Relaxed structures from a DFT study of BI adsorbed on Mo(321)

They can include metastable forms and reference structures, such as a clean host or a free molecule. Learned potentials proposed many of the starting structures, and made any amorphous part.

A slab (BIMo66), relaxed in rev-vdW-DF2 with the first 30 atoms held:
68
Lattice="9.9571 0 0 -1.9914 11.1768 0 0 0 25" pbc="T T F"
Mo 0 0 6
Mo 7.966 1.863 6
Mo 5.974 3.726 6
Mo 3.983 5.588 6
Mo 1.991 7.451 6
Mo 0 9.314 6
Mo 2.987 0.532 6.841
Mo 0.996 2.395 6.841
Mo 8.961 4.258 6.841
Mo 6.97 6.121 6.841
Mo 4.978 7.983 6.841
Mo 2.987 9.846 6.841
Mo 5.974 1.065 7.683
Mo 3.983 2.927 7.683
Mo 1.991 4.79 7.683
Mo 0 6.653 7.683
Mo 7.966 8.516 7.683
Mo 5.974 10.379 7.683
Mo 8.961 1.597 8.525
Mo 6.97 3.46 8.525
Mo 4.978 5.322 8.525
Mo 2.987 7.185 8.525
Mo 0.996 9.048 8.525
Mo -0.996 10.911 8.525
Mo 3.983 0.266 9.366
Mo 1.991 2.129 9.366
Mo 0 3.992 9.366
Mo 7.966 5.854 9.366
Mo 5.974 7.717 9.366
Mo 3.983 9.58 9.366
Mo 6.979 0.793 10.186
Mo 4.994 2.655 10.219
Mo 3.005 4.522 10.218
Mo 1.021 6.375 10.224
Mo -0.973 8.237 10.222
Mo 6.992 10.1 10.21
Mo 2.033 8.748 11.048
Mo 0.043 1.297 11.065
Mo 8.003 3.18 11.063
Mo 6.014 5.046 11.066
Mo 4.023 6.901 11.085
Mo 0.052 10.623 11.075
Mo 3.029 1.857 11.895
Mo 1.031 3.681 11.925
Mo -0.958 5.552 11.916
Mo 7.011 7.433 11.922
Mo 5.02 9.301 11.916
Mo 3.005 11.158 11.9
Mo 7.937 0.534 12.671
Mo 5.979 2.412 12.752
Mo 3.992 4.273 12.786
Mo 2.018 6.111 12.769
Mo 0.056 7.954 12.781
Mo 8.079 9.8 12.78
Mo 0.932 1.038 13.547
Mo 8.919 2.923 13.529
Mo 6.952 4.794 13.487
Mo 4.968 6.616 13.486
Mo 3.008 8.536 13.516
Mo 1.021 10.414 13.466
Mo 3.963 1.585 14.218
Mo 1.943 3.433 14.24
Mo -0.014 5.271 14.224
Mo 7.94 7.168 14.232
Mo 6.053 9.105 14.279
Mo 3.973 11.028 14.269
B 7.104 11.127 14.391
I 3.938 8.929 16.222

A slab (BIMo66), relaxed in rev-vdW-DF2 with the first 30 atoms held:
68
Lattice="9.9571 0 0 -1.9914 11.1768 0 0 0 25" pbc="T T F"
Mo 0 0 6
Mo 7.966 1.863 6
Mo 5.974 3.726 6
Mo 3.983 5.588 6
Mo 1.991 7.451 6
Mo 0 9.314 6
Mo 2.987 0.532 6.841
Mo 0.996 2.395 6.841
Mo 8.961 4.258 6.841
Mo 6.97 6.121 6.841
Mo 4.978 7.983 6.841
Mo 2.987 9.846 6.841
Mo 5.974 1.065 7.683
Mo 3.983 2.927 7.683
Mo 1.991 4.79 7.683
Mo 0 6.653 7.683
Mo 7.966 8.516 7.683
Mo 5.974 10.379 7.683
Mo 8.961 1.597 8.525
Mo 6.97 3.46 8.525
Mo 4.978 5.322 8.525
Mo 2.987 7.185 8.525
Mo 0.996 9.048 8.525
Mo -0.996 10.911 8.525
Mo 3.983 0.266 9.366
Mo 1.991 2.129 9.366
Mo 0 3.992 9.366
Mo 7.966 5.854 9.366
Mo 5.974 7.717 9.366
Mo 3.983 9.58 9.366
Mo 6.989 0.79 10.213
Mo 4.986 2.643 10.203
Mo 3.003 4.52 10.207
Mo 1.015 6.378 10.219
Mo -0.973 8.248 10.216
Mo 6.996 10.107 10.217
Mo 7.978 3.175 11.008
Mo 0.043 1.309 11.088
Mo 6.009 5.031 11.063
Mo 4.023 6.896 11.072
Mo 2.028 8.754 11.07
Mo 0.028 10.633 11.085
Mo 3.02 1.853 11.922
Mo 1.038 3.721 11.909
Mo -0.978 5.568 11.873
Mo 7.02 7.432 11.905
Mo 5.021 9.283 11.902
Mo 3.023 11.144 11.899
Mo 7.993 0.506 12.741
Mo 6.003 2.362 12.749
Mo 4.058 4.249 12.743
Mo 1.996 6.103 12.786
Mo 0.025 7.944 12.781
Mo 7.991 9.841 12.785
Mo 8.869 2.957 13.457
Mo 6.964 4.825 13.47
Mo 4.951 6.678 13.488
Mo 2.949 8.528 13.489
Mo 0.971 10.408 13.482
Mo 0.979 1.112 13.601
Mo 4.004 1.584 14.24
Mo 7.988 7.151 14.237
Mo 5.959 9.005 14.219
Mo 3.97 10.861 14.205
Mo 2.162 3.482 14.289
Mo -0.002 5.292 14.315
B 0.279 2.774 15.058
I 0.963 4.259 16.817

A slab (BIMo66), relaxed in rev-vdW-DF2 with the first 30 atoms held:
68
Lattice="9.9571 0 0 -1.9914 11.1768 0 0 0 25" pbc="T T F"
Mo 0 0 6
Mo 7.966 1.863 6
Mo 5.974 3.726 6
Mo 3.983 5.588 6
Mo 1.991 7.451 6
Mo 0 9.314 6
Mo 2.987 0.532 6.841
Mo 0.996 2.395 6.841
Mo 8.961 4.258 6.841
Mo 6.97 6.121 6.841
Mo 4.978 7.983 6.841
Mo 2.987 9.846 6.841
Mo 5.974 1.065 7.683
Mo 3.983 2.927 7.683
Mo 1.991 4.79 7.683
Mo 0 6.653 7.683
Mo 7.966 8.516 7.683
Mo 5.974 10.379 7.683
Mo 8.961 1.597 8.525
Mo 6.97 3.46 8.525
Mo 4.978 5.322 8.525
Mo 2.987 7.185 8.525
Mo 0.996 9.048 8.525
Mo -0.996 10.911 8.525
Mo 3.983 0.266 9.366
Mo 1.991 2.129 9.366
Mo 0 3.992 9.366
Mo 7.966 5.854 9.366
Mo 5.974 7.717 9.366
Mo 3.983 9.58 9.366
Mo 6.986 0.779 10.235
Mo 5.005 2.647 10.222
Mo 3.019 4.519 10.208
Mo 1.011 6.375 10.201
Mo -0.983 8.232 10.189
Mo 6.977 10.107 10.196
Mo 2.022 8.765 11.038
Mo 0.053 10.629 11.02
Mo 0.037 1.306 11.074
Mo 8.003 3.159 11.07
Mo 6.012 5.035 11.073
Mo 4.023 6.91 11.086
Mo 3.025 1.847 11.896
Mo 1.037 3.697 11.885
Mo -0.962 5.551 11.896
Mo 6.994 7.448 11.928
Mo 3.013 11.152 11.932
Mo 5.042 9.32 11.995
Mo 2.011 6.068 12.74
Mo 0 7.929 12.731
Mo 8.079 9.834 12.676
Mo 7.995 0.529 12.798
Mo 5.981 2.373 12.794
Mo 4.018 4.253 12.762
Mo 0.976 1.095 13.48
Mo 8.924 2.953 13.502
Mo 6.955 4.779 13.479
Mo 4.993 6.702 13.484
Mo 2.746 8.46 13.457
Mo 0.936 10.425 13.522
Mo 1.973 3.44 14.212
Mo 0.004 5.267 14.217
Mo 7.981 7.169 14.222
Mo 3.935 1.673 14.273
B 4.647 8.739 14.322
Mo 3.986 10.853 14.252
Mo 6.585 9.364 14.501
I 1.909 10.866 16.267
